Relaxed structures: CdTe/Hg0.375Cd0.625Se0.5625Te0.4375 on CdTe(001)

Each layer is strained to the substrate's lattice, and an alloy is one quasirandom cell.

A superlattice of the two layers (Cd39Hg9Se14Te34), relaxed in r2SCAN:
96
Lattice="9.232 0 0 0 9.232 0 0 0 37.4789" pbc="T T T"
Cd 4.621 0.122 0.765
Cd 9.231 0.106 0.781
Cd 0.023 4.521 0.821
Cd 4.596 4.498 0.808
Te 2.315 0.04 2.405
Te 6.921 0.039 2.414
Te 6.921 4.583 2.422
Te 2.314 4.585 2.456
Cd 2.314 6.946 4.016
Cd 6.922 6.929 4.007
Cd 2.31 2.296 4.103
Cd 6.927 2.309 4.095
Te 0.001 2.307 5.72
Te 4.621 2.307 5.72
Te 0 6.929 5.652
Te 4.62 6.929 5.661
Cd 0.004 4.64 7.319
Cd 4.617 4.636 7.321
Cd 0.002 9.212 7.323
Cd 4.619 9.215 7.326
Te 2.31 4.623 8.957
Te 6.927 4.622 8.954
Te 2.31 9.227 8.957
Te 6.927 9.227 8.954
Cd 2.31 2.309 10.588
Cd 6.928 2.308 10.584
Cd 2.314 6.924 10.598
Cd 6.927 6.926 10.591
Te 0.001 2.303 12.224
Te 4.621 2.302 12.222
Te 0.001 6.928 12.221
Te 4.623 6.928 12.224
Cd 4.631 4.616 13.849
Cd 9.22 4.618 13.848
Cd 0.003 9.228 13.866
Cd 4.621 9.23 13.869
Te 2.309 4.628 15.456
Te 6.926 4.627 15.499
Te 2.31 9.218 15.5
Te 6.929 9.219 15.506
Cd 2.315 2.327 17.083
Cd 6.931 2.306 17.12
Cd 2.316 6.901 17.132
Cd 6.929 6.923 17.165
Te 0.022 2.341 18.725
Te 4.607 2.325 18.723
Te 0.02 6.89 18.783
Te 4.608 6.906 18.781
Hg 0.04 0.025 20.332
Cd 4.523 0.026 20.344
Cd 0.01 4.587 20.44
Cd 4.613 4.587 20.411
Se 2.306 0.032 21.825
Se 2.32 4.586 21.814
Se 6.919 4.552 21.82
Te 6.903 0.04 21.885
Cd 6.918 6.794 23.245
Hg 2.339 6.928 23.213
Hg 2.345 2.311 23.287
Cd 6.909 2.416 23.444
Se 0.035 2.352 24.744
Se 4.595 2.337 24.826
Te 0.024 6.9 24.806
Te 4.611 6.882 24.854
Hg 0.003 0.124 26.24
Hg 4.612 0.08 26.34
Hg 0.054 4.518 26.342
Cd 4.492 4.497 26.396
Te 2.275 0.042 27.916
Te 6.957 0.051 27.92
Se 2.28 4.563 27.889
Te 6.919 4.57 27.897
Cd 2.206 6.806 29.336
Cd 2.29 2.416 29.465
Cd 7.034 6.916 29.464
Cd 6.942 2.322 29.595
Se 0.041 2.354 30.916
Se 4.576 2.355 30.889
Se 0.044 6.878 30.922
Te 4.578 6.889 30.9
Hg 0.076 0.013 32.311
Cd 4.48 0.109 32.308
Cd 4.606 4.518 32.449
Cd 0.017 4.602 32.367
Se 2.297 0.043 33.824
Te 6.907 0.052 33.78
Se 6.947 4.547 33.78
Se 2.292 4.576 33.802
Cd 6.928 6.818 35.16
Hg 2.32 6.915 35.19
Hg 2.283 2.326 35.289
Cd 6.949 2.396 35.371
Se 4.615 2.328 36.732
Se 0.004 2.328 36.778
Te 4.631 6.908 36.785
Te 9.228 6.911 36.778
